Relaxed surfaces of Cu3In2Ga3P2S6 (I-42m)

Miller indices refer to the conventional cell with roughly a = 10.9 Å, c = 10.9 Å. A slab's termination, or an adsorbate's site, needn't be the most stable one. Unless it was free, the lattice is the bulk crystal's, which may come from another functional.

A (110) slab (12 Cu, 12 Ga, 8 In, 8 P and 24 S atoms), relaxed in r2SCAN+rVV10 with the first 32 atoms held:
64
Lattice="9.4154 0 0 -3.0085 8.9218 0 0 0 27.942" pbc="T T F"
Ga 4.688 0.112 11.151
Ga 1.546 2.153 11.151
S 8.657 2.218 11.151
Ga -1.392 4.478 11.151
P 5.69 4.572 11.151
Ga 4.861 6.769 11.151
P 2.514 6.853 11.151
S -0.664 8.912 11.151
Cu 7.908 1.083 13.007
Cu -1.501 7.839 13.007
S 5.606 0.982 13.087
P 2.305 3.21 13.106
In 4.807 3.31 13.124
S -0.861 5.626 13.087
In 1.6 5.612 13.124
S 5.614 7.817 13.06
S 2.404 0.028 14.818
S -0.742 2.287 14.818
Ga 4.759 6.627 14.893
Cu 4.708 0 14.975
Cu -1.504 4.461 14.975
Ga 1.556 2.166 15.056
S 5.607 4.489 15.131
S 2.462 6.748 15.131
In 7.812 1.151 16.825
P 5.508 7.671 16.843
In -1.405 7.771 16.825
S 5.351 1.165 16.862
S 2.41 3.356 16.889
Cu 4.711 3.378 16.942
S -0.606 5.443 16.862
Cu 1.696 5.544 16.942
S 8.53 2.106 7.138
S 5.636 4.606 7.146
S 2.564 6.813 7.146
S -0.73 8.756 7.138
Ga 1.201 1.672 7.695
Cu 7.75 4.052 7.836
Ga 4.674 6.509 7.828
Cu 1.364 8.638 7.836
In 4.795 3.313 9.127
In 1.607 5.602 9.127
S 5.611 0.993 9.226
Cu 7.955 1.236 9.167
P 2.275 3.168 9.156
S -0.852 5.634 9.226
Cu -1.37 7.933 9.167
S 5.676 7.904 9.304
Ga 4.796 0.024 18.806
P 2.463 0.133 18.826
P -0.661 2.376 18.826
S 5.589 4.508 18.761
Ga -1.509 4.552 18.806
S 2.486 6.736 18.761
Ga 1.711 2.383 18.875
Ga 4.795 6.677 18.885
Cu 4.543 3.101 20.08
Cu 1.487 5.296 20.08
In 7.722 0.828 20.462
In -1.683 7.582 20.462
S 5.327 1.126 20.743
S 2.436 3.393 20.704
S -0.635 5.408 20.743
P 5.352 7.453 21.081

A (100) slab (12 Cu, 12 Ga, 8 In, 8 P and 24 S atoms), relaxed in r2SCAN+rVV10:
64
Lattice="10.8155 0 0 0 10.984 0 0 0 25.2706" pbc="T T F"
In 5.408 5.492 6.564
P 9.656 1.537 8.306
P 1.16 9.447 8.306
Cu 0 5.492 8.437
S 1.483 3.979 8.529
S 9.333 7.005 8.529
S 4.73 0.836 8.604
Ga 8.48 3.413 8.598
Ga 2.336 7.571 8.598
S 6.086 10.148 8.604
S 6.488 4.23 8.764
S 4.327 6.754 8.764
In 8.029 0.239 9.79
In 2.787 10.745 9.79
Ga 0.202 2.669 9.884
Cu 2.557 5.463 9.891
Cu 8.259 5.521 9.891
Ga 10.614 8.315 9.884
Cu 5.383 2.549 9.989
Cu 5.433 8.435 9.989
S 3.978 4.013 11.103
S 6.838 6.971 11.103
S 9.52 4.035 11.225
S 1.296 6.949 11.225
P 1.509 1.367 11.287
P 9.306 9.617 11.287
S 6.695 1.452 11.525
S 4.121 9.532 11.525
Cu 0 5.492 12.48
In 5.408 5.492 12.501
Ga 2.804 2.762 12.62
Ga 8.012 8.222 12.62
Ga 8.212 2.73 12.65
Ga 2.604 8.254 12.65
In 0 0 12.769
Cu 5.408 0 12.791
S 1.287 4.04 13.746
S 9.529 6.944 13.746
S 4.112 1.457 14.045
P 6.917 4.125 13.983
P 3.898 6.859 13.983
S 6.704 9.527 14.045
S 9.385 1.479 14.168
S 1.43 9.505 14.168
Cu 10.791 2.943 15.281
Cu 0.025 8.041 15.281
Cu 7.965 0.029 15.38
Ga 5.61 2.823 15.387
Ga 5.206 8.161 15.387
Cu 2.851 10.955 15.38
In 2.621 5.253 15.481
In 8.195 5.731 15.481
S 1.08 1.262 16.507
S 9.735 9.722 16.507
S 6.891 1.513 16.741
Ga 3.072 2.079 16.673
S 10.137 4.656 16.667
S 0.678 6.328 16.667
Ga 7.743 8.905 16.673
S 3.925 9.471 16.741
Cu 5.408 0 16.834
P 4.248 3.955 16.964
P 6.568 7.029 16.964
In 0 0 18.707

A (101) slab (12 Cu, 12 Ga, 8 In, 8 P and 24 S atoms), relaxed in r2SCAN+rVV10 with the first 32 atoms held:
64
Lattice="9.4154 0 0 3.2035 8.8537 0 0 0 28.0936" pbc="T T F"
Ga 1.616 4.367 11.136
P 8.699 4.414 11.055
S 11.563 6.618 11.12
S 2.267 0.095 11.181
P 5.313 2.039 11.246
In 7.815 2.074 11.151
In 4.609 6.643 11.151
Ga 7.768 8.683 11.165
Cu 1.501 1.053 13.134
S 2.251 3.229 13.088
Ga 4.555 3.196 13.144
In 7.815 5.483 13.14
Cu 10.92 7.661 13.078
S 8.616 7.811 13.132
S 8.614 0.933 13.181
P 5.313 5.417 13.217
Ga 7.696 2.167 14.908
S 11.682 6.431 14.877
S 5.353 2.106 15.012
Cu 10.916 4.26 15.004
S 5.419 8.759 14.996
Cu 7.72 8.816 15.004
S 8.614 4.278 15.132
Ga 4.564 6.576 15.101
P 8.531 1.068 16.791
S 5.412 5.292 16.828
Ga 1.462 1.026 16.864
S 2.215 3.204 16.92
Cu 4.516 3.169 16.874
Cu 7.716 5.414 16.931
S 8.359 7.631 16.876
In 10.821 7.592 16.869
S 2.257 0.12 7.088
S 5.551 2.021 7.145
S 11.713 6.706 7.055
S 8.606 4.403 7.298
Ga 4.4 7.114 7.6
Cu 4.339 0.195 7.818
Ga 7.657 2.415 7.801
Cu 10.801 4.859 7.83
P 5.497 5.603 9.029
Cu 1.603 0.946 9.112
S 8.649 0.881 9.118
In 4.607 3.244 9.119
Cu 10.98 7.516 9.053
S 2.147 3.241 9.195
Ga 7.843 5.549 9.159
S 8.64 7.705 9.238
S 5.215 2.112 18.782
S 8.517 4.386 18.837
P 5.466 8.725 18.753
Ga 7.789 8.77 18.799
Ga 10.797 4.198 18.876
In 7.675 2.062 18.988
In 4.73 6.309 19.007
P 11.601 6.392 18.951
Cu 4.359 3.497 20.31
Cu 7.513 5.72 20.297
Ga 10.647 7.87 20.429
In 1.159 1.155 20.565
S 8.427 7.711 20.739
S 2.186 3.354 20.853
S 5.485 5.263 21.051
P 8.212 0.992 21.286

A (213) slab (24 Cu, 24 Ga, 16 In, 16 P and 48 S atoms), relaxed in r2SCAN+rVV10 with the first 46 atoms held:
128
Lattice="9.4154 0 0 -3.2035 23.3729 0 0 0 25.9228" pbc="T T F"
Cu 1.313 4.583 10.845
In 4.414 16.263 10.843
Ga 7.563 10.502 10.943
Cu 1.309 22.174 10.867
S 3.613 22.333 10.864
P 0.495 10.518 11.025
S 3.615 0.841 11.47
Ga 7.665 6.801 11.518
Cu 1.313 0.939 11.554
Cu 4.509 12.528 11.639
S 6.81 12.576 11.607
Ga 1.197 18.423 11.613
S 0.547 6.59 11.682
P 3.53 18.441 11.705
S 0.563 2.978 12.314
Ga 7.674 2.965 12.25
S 6.81 8.828 12.336
Cu 4.509 8.884 12.348
Cu 1.309 14.666 12.326
In -1.795 20.577 12.35
S 3.613 14.518 12.384
S 0.666 20.543 12.37
P 6.916 5.086 12.914
In 4.414 5.123 13.009
S 3.673 10.911 13.047
Ga 4.461 22.507 13.009
In -1.795 16.702 13.103
S 0.666 16.742 13.109
S -2.657 22.764 13.081
Ga 1.329 10.934 13.166
P 6.916 1.247 13.661
S 0.411 13.001 13.65
In 4.414 1.249 13.762
Cu 1.309 7.159 13.786
S 3.613 7.318 13.783
Cu 7.525 12.941 13.765
Ga 4.36 18.86 13.862
P 6.707 18.876 13.944
S 0.411 9.2 14.389
Ga 4.461 15.16 14.437
Ga 1.197 3.409 14.532
Cu 7.525 9.298 14.473
S 3.607 20.935 14.527
P 3.53 3.427 14.624
S 6.759 14.949 14.601
Cu 1.306 20.887 14.558
S 3.855 5.902 7.039
S 6.798 17.6 7.167
S 4.03 23.032 7.151
P 0.806 8.005 7.573
In -1.083 11.907 7.571
In 5.091 0.345 7.71
Ga 1.837 5.94 7.714
Ga 4.679 17.626 7.726
S 3.621 19.583 7.677
P 3.932 2.52 7.875
S 6.973 13.979 7.91
In 7.871 7.872 8.261
S 3.601 15.743 8.432
Cu 4.85 13.847 8.475
Cu 1.565 19.7 8.462
Ga 1.804 2.233 8.587
S 0.59 4.153 8.595
S 0.618 21.7 8.621
P 6.787 10.11 8.687
Ga -1.515 21.982 9.138
Cu 7.545 0.505 9.197
Cu 4.335 6.144 9.209
In 1.225 12.113 9.234
Cu 1.524 16.013 9.188
Ga -1.786 17.965 9.243
Cu 7.911 4.283 9.269
S 0.534 0.529 9.378
Ga 4.611 10.12 9.401
S 3.72 12.186 9.405
S 0.529 17.985 9.39
S 6.702 6.133 9.465
P -2.525 20.107 9.954
In 4.351 20.169 10.026
S 6.89 2.489 10.115
In 1.298 8.341 10.081
Ga -1.771 14.17 10.089
Ga 4.528 2.588 10.17
S 3.803 8.242 10.219
S 0.551 14.314 10.196
S 3.594 4.628 10.736
P 6.914 16.294 10.726
S 6.673 11.32 15.112
S 0.559 5.491 15.183
S 3.591 17.166 15.201
S 0.406 22.861 15.179
Ga 4.34 11.287 15.333
Cu 1.332 17.041 15.275
Cu -1.868 22.911 15.296
In 7.473 5.362 15.399
S 0.443 19.09 15.707
S 0.395 1.621 15.784
S 6.614 7.683 15.778
P 3.697 13.516 15.913
Ga 4.276 7.656 16.047
In 1.163 13.464 16.097
In 7.291 1.737 16.176
Ga -1.838 19.236 16.171
Ga 4.438 3.872 16.808
In 1.227 9.656 16.827
S 0.503 15.698 16.792
Cu 3.637 21.201 16.759
P 3.759 9.736 16.931
Cu -1.707 15.624 16.852
Cu 1.446 6.325 17.05
Ga 7.612 12.209 16.981
S -1.977 21.389 17.055
P 6.722 3.902 17.238
Cu 4.539 17.738 17.216
Cu 1.838 1.926 17.276
Cu 8.109 7.776 17.289
Ga 4.221 0.01 17.395
S 3.619 5.944 17.438
S 6.777 17.589 17.507
Ga 1.333 20.086 17.53
S 3.305 23.231 17.59
P 0.272 11.81 17.77
In 4.681 15.088 17.81
S 3.383 19.465 18.136
S 3.694 2.132 18.24
S 6.916 13.969 18.202
S 0.508 7.833 18.357
P -0.249 21.584 18.404
